Relaxed crystal structures

Mg3SeS2 (Immm), relaxed in r2SCAN+rVV10:
{"group": "Immm", "cell": {"a": 3.73, "b": 11.203, "c": 5.286}, "sites": [["Se", "2a", 0, 0, 0], ["S", "4g", 0, 0.3336, 0], ["Mg", "2c", 0.5, 0.5, 0], ["Mg", "4h", 0, 0.3254, 0.5]]}

Mg3SeS2 (Cmcm), relaxed in r2SCAN+rVV10:
{"group": "Cmcm", "cell": {"a": 11.116, "b": 6.412, "c": 6.221}, "sites": [["Mg", "4a", 0, 0, 0], ["Mg", "8e", 0.3246, 0, 0], ["Se", "4c", 0, 0.3349, 0.25], ["S", "8g", 0.3334, 0.3334, 0.25]]}

Mg3TeSe2 (Cmcm), relaxed in r2SCAN+rVV10:
{"group": "Cmcm", "cell": {"a": 11.901, "b": 6.858, "c": 6.548}, "sites": [["Mg", "4a", 0, 0, 0], ["Mg", "8e", 0.3174, 0, 0], ["Te", "4c", 0, 0.3374, 0.25], ["Se", "8g", 0.3336, 0.3333, 0.25]]}

MgBe2Se3 (Imm2), relaxed in r2SCAN+rVV10:
{"group": "Imm2", "cell": {"a": 11.453, "b": 3.778, "c": 5.472}, "sites": [["Mg", "2a", 0, 0, 0], ["Be", "4c", 0.3291, 0, 0.0015], ["Se", "2b", 0, 0.5, 0.3049], ["Se", "4c", 0.3172, 0.5, 0.2305]]}

MgBe2SeS2 (Imm2), relaxed in r2SCAN+rVV10:
{"group": "Imm2", "cell": {"a": 11.193, "b": 3.627, "c": 5.216}, "sites": [["Mg", "2a", 0, 0, 0], ["Be", "4c", 0.3227, 0, 0.0309], ["Se", "2b", 0, 0.5, 0.3308], ["S", "4c", 0.3141, 0.5, 0.2543]]}

MgBe4Se2S3 (Imm2), relaxed in r2SCAN+rVV10:
{"group": "Imm2", "cell": {"a": 18.127, "b": 3.605, "c": 5.171}, "sites": [["Mg", "2a", 0, 0, 0], ["Be", "4c", 0.1999, 0, -0.0288], ["Be", "4c", 0.3983, 0, 0.0011], ["S", "2b", 0, 0.5, 0.3037], ["Se", "4c", 0.1979, 0.5, 0.2262], ["S", "4c", 0.3916, 0.5, 0.2247]]}

MgBe4Se2S3 (Cmc21), relaxed in r2SCAN+rVV10:
{"group": "Cmc2_1", "cell": {"a": 3.599, "b": 31.532, "c": 5.964}, "sites": [["Mg", "4a", 0, 0.8676, 0], ["Be", "4a", 0, 0.0677, 0.0003], ["Be", "4a", 0, 0.2655, -0.0202], ["Be", "4a", 0, 0.4682, -0.0243], ["Be", "4a", 0, 0.6653, 0.0051], ["S", "4a", 0, 0.0604, 0.3542], ["Se", "4a", 0, 0.2693, 0.3561], ["Se", "4a", 0, 0.4645, 0.3563], ["S", "4a", 0, 0.6732, 0.352], ["S", "4a", 0, 0.8676, 0.4074]]}

MgBe4Se3S2 (Cmc21), relaxed in r2SCAN+rVV10:
{"group": "Cmc2_1", "cell": {"a": 3.642, "b": 31.997, "c": 6.013}, "sites": [["Mg", "4a", 0, 0.4648, 0], ["Be", "4a", 0, 0.0705, 0.0042], ["Be", "4a", 0, 0.266, -0.0178], ["Be", "4a", 0, 0.6679, -0.0178], ["Be", "4a", 0, 0.8645, -0.0198], ["S", "4a", 0, 0.0748, 0.3517], ["S", "4a", 0, 0.4609, 0.4038], ["Se", "4a", 0, 0.2666, 0.3555], ["Se", "4a", 0, 0.6687, 0.3558], ["Se", "4a", 0, 0.8652, 0.3558]]}

MgZnBe3Se3S2 (Cmc21), relaxed in r2SCAN+rVV10:
{"group": "Cmc2_1", "cell": {"a": 3.705, "b": 32.553, "c": 6.139}, "sites": [["Mg", "4a", 0, 0.464, 0], ["Be", "4a", 0, 0.0671, 0.0005], ["Be", "4a", 0, 0.2675, -0.0227], ["Zn", "4a", 0, 0.6677, -0.0189], ["Be", "4a", 0, 0.8675, -0.0231], ["S", "4a", 0, 0.0733, 0.3427], ["S", "4a", 0, 0.4632, 0.3997], ["Se", "4a", 0, 0.2623, 0.343], ["Se", "4a", 0, 0.6668, 0.3756], ["Se", "4a", 0, 0.8714, 0.3409]]}

MgBe3Se4 (Pm), relaxed in r2SCAN+rVV10:
{"group": "Pm", "cell": {"a": 6.611, "b": 3.741, "c": 6.207, "beta": 89.96}, "sites": [["Mg", "1a", 0.3333, 0, 0], ["Be", "1b", 0.8292, 0.5, -0.0071], ["Be", "1a", 0.6718, 0, 0.4961], ["Be", "1b", 0.1564, 0.5, 0.4995], ["Se", "1a", 0.3338, 0, 0.4052], ["Se", "1b", 0.8305, 0.5, 0.3623], ["Se", "1a", 0.6871, 0, 0.8595], ["Se", "1b", 0.1322, 0.5, 0.8538]]}

MgBe3Se3S (Pm), relaxed in r2SCAN+rVV10:
{"group": "Pm", "cell": {"a": 6.507, "b": 3.709, "c": 6.108, "beta": 89.54}, "sites": [["Mg", "1a", 0.325, 0, 0], ["Be", "1b", 0.8438, 0.5, -0.0039], ["Be", "1a", 0.6768, 0, 0.5028], ["Be", "1b", 0.1598, 0.5, 0.5207], ["Se", "1a", 0.3362, 0, 0.4141], ["Se", "1b", 0.8382, 0.5, 0.3704], ["Se", "1a", 0.6916, 0, 0.8694], ["S", "1b", 0.1365, 0.5, 0.8623]]}

MgZnBe2Se3S (Pm), relaxed in r2SCAN+rVV10:
{"group": "Pm", "cell": {"a": 6.668, "b": 3.791, "c": 6.23, "beta": 89.65}, "sites": [["Mg", "1a", 0.318, 0, 0], ["Zn", "1a", 0.6734, 0, 0.5067], ["Be", "1b", 0.8492, 0.5, -0.0007], ["Be", "1b", 0.1567, 0.5, 0.5226], ["Se", "1a", 0.3173, 0, 0.4113], ["Se", "1a", 0.6889, 0, 0.8971], ["Se", "1b", 0.8566, 0.5, 0.3623], ["S", "1b", 0.1354, 0.5, 0.8603]]}

MgBe4Se2S3 (C2), relaxed in r2SCAN+rVV10:
{"group": "I2", "cell": {"a": 8.066, "b": 5.142, "c": 8.123, "beta": 90.89}, "sites": [["Mg", "2a", 0, 0, 0], ["Be", "4c", 0.4114, 0.0322, 0.1896], ["Be", "4c", 0.8079, 0.037, 0.3949], ["Se", "4c", 0.2142, 0.3108, 0.1081], ["S", "4c", 0.8853, 0.7523, 0.2218], ["S", "2b", 0, 0.2816, 0.5]]}

MgBe4Se2S3 (P3m1), relaxed in r2SCAN+rVV10:
{"group": "P3m1", "cell": {"a": 3.595, "c": 14.696}, "sites": [["S", "1a", 0, 0, 0], ["Mg", "1c", "2/3", "1/3", 0.0757], ["S", "1b", "1/3", "2/3", 0.216], ["Be", "1a", 0, 0, 0.2662], ["Se", "1a", 0, 0, 0.4155], ["Be", "1c", "2/3", "1/3", 0.4685], ["Se", "1c", "2/3", "1/3", 0.6181], ["Be", "1b", "1/3", "2/3", 0.6719], ["S", "1b", "1/3", "2/3", 0.8131], ["Be", "1a", 0, 0, 0.859]]}
